Relaxed crystal structures

CuMnHfSe4 (Imma), relaxed in r2SCAN:
{"group": "Imma", "cell": {"a": 7.581, "b": 7.627, "c": 10.73}, "sites": [["Cu", "4e", 0, 0.25, 0.6181], ["Mn", "4a", 0, 0, 0], ["Hf", "4c", 0.25, 0.25, 0.25], ["Se", "8h", 0, 0.004, 0.2469], ["Se", "8i", 0.236, 0.25, 0.0023]]}

LiCuMnO4 (Imma), relaxed in r2SCAN:
{"group": "Imma", "cell": {"a": 5.702, "b": 5.802, "c": 8.194}, "sites": [["Li", "4e", 0, 0.25, 0.6211], ["Cu", "4a", 0, 0, 0], ["Mn", "4c", 0.25, 0.25, 0.25], ["O", "8h", 0, 0.0315, 0.2436], ["O", "8i", 0.2313, 0.25, 0.0212]]}

MgMnTiS4 (Imma), relaxed in r2SCAN:
{"group": "Imma", "cell": {"a": 7.204, "b": 7.275, "c": 10.691}, "sites": [["Mg", "4e", 0, 0.25, 0.6147], ["Mn", "4a", 0, 0, 0], ["Ti", "4c", 0.25, 0.25, 0.25], ["S", "8h", 0, 0.0188, 0.247], ["S", "8i", 0.2317, 0.25, 0.0208]]}

Mn2FeO4 (Imma), relaxed in r2SCAN:
{"group": "Imma", "cell": {"a": 6.036, "b": 6.149, "c": 8.221}, "sites": [["Mn", "4a", 0, 0, 0], ["Mn", "4e", 0, 0.25, 0.6323], ["Fe", "4c", 0.25, 0.25, 0.25], ["O", "8h", 0, 0.0212, 0.2334], ["O", "8i", 0.2301, 0.25, 0.0089]]}

CuMnHfS4 (Imma), relaxed in r2SCAN:
{"group": "Imma", "cell": {"a": 7.162, "b": 7.097, "c": 10.498}, "sites": [["Cu", "4e", 0, 0.25, 0.6124], ["Mn", "4a", 0, 0, 0], ["Hf", "4c", 0.25, 0.25, 0.25], ["S", "8h", 0, 0.0014, 0.2506], ["S", "8i", 0.2308, 0.25, 1.005]]}

CuMnZrS4 (Imma), relaxed in r2SCAN:
{"group": "Imma", "cell": {"a": 7.297, "b": 7.26, "c": 10.156}, "sites": [["Cu", "4e", 0, 0.25, 0.619], ["Mn", "4a", 0, 0, 0], ["Zr", "4c", 0.25, 0.25, 0.25], ["S", "8h", 0, 0.0023, 0.245], ["S", "8i", 0.2344, 0.25, 0.999]]}

MgMnAlS4 (Imma), relaxed in r2SCAN:
{"group": "Imma", "cell": {"a": 7.294, "b": 7.341, "c": 10.008}, "sites": [["Mg", "4e", 0, 0.25, 0.6261], ["Mn", "4a", 0, 0, 0], ["Al", "4c", 0.25, 0.25, 0.25], ["S", "8h", 0, 0.0277, 0.241], ["S", "8i", 0.2292, 0.25, 0.0119]]}

LiMnHfSe4 (Imma), relaxed in r2SCAN:
{"group": "Imma", "cell": {"a": 7.53, "b": 7.605, "c": 11.355}, "sites": [["Li", "4e", 0, 0.25, 0.6374], ["Mn", "4c", 0.25, 0.25, 0.25], ["Hf", "4a", 0, 0, 0], ["Se", "8h", 0, 0.0272, 0.2391], ["Se", "8i", 0.244, 0.25, 0.0009]]}

CuMnTiS4 (Imma), relaxed in r2SCAN:
{"group": "Imma", "cell": {"a": 7.018, "b": 7.142, "c": 9.919}, "sites": [["Cu", "4e", 0, 0.25, 0.6255], ["Mn", "4a", 0, 0, 0], ["Ti", "4c", 0.25, 0.25, 0.25], ["S", "8h", 0, 0.0115, 0.245], ["S", "8i", 0.2388, 0.25, 0.0064]]}
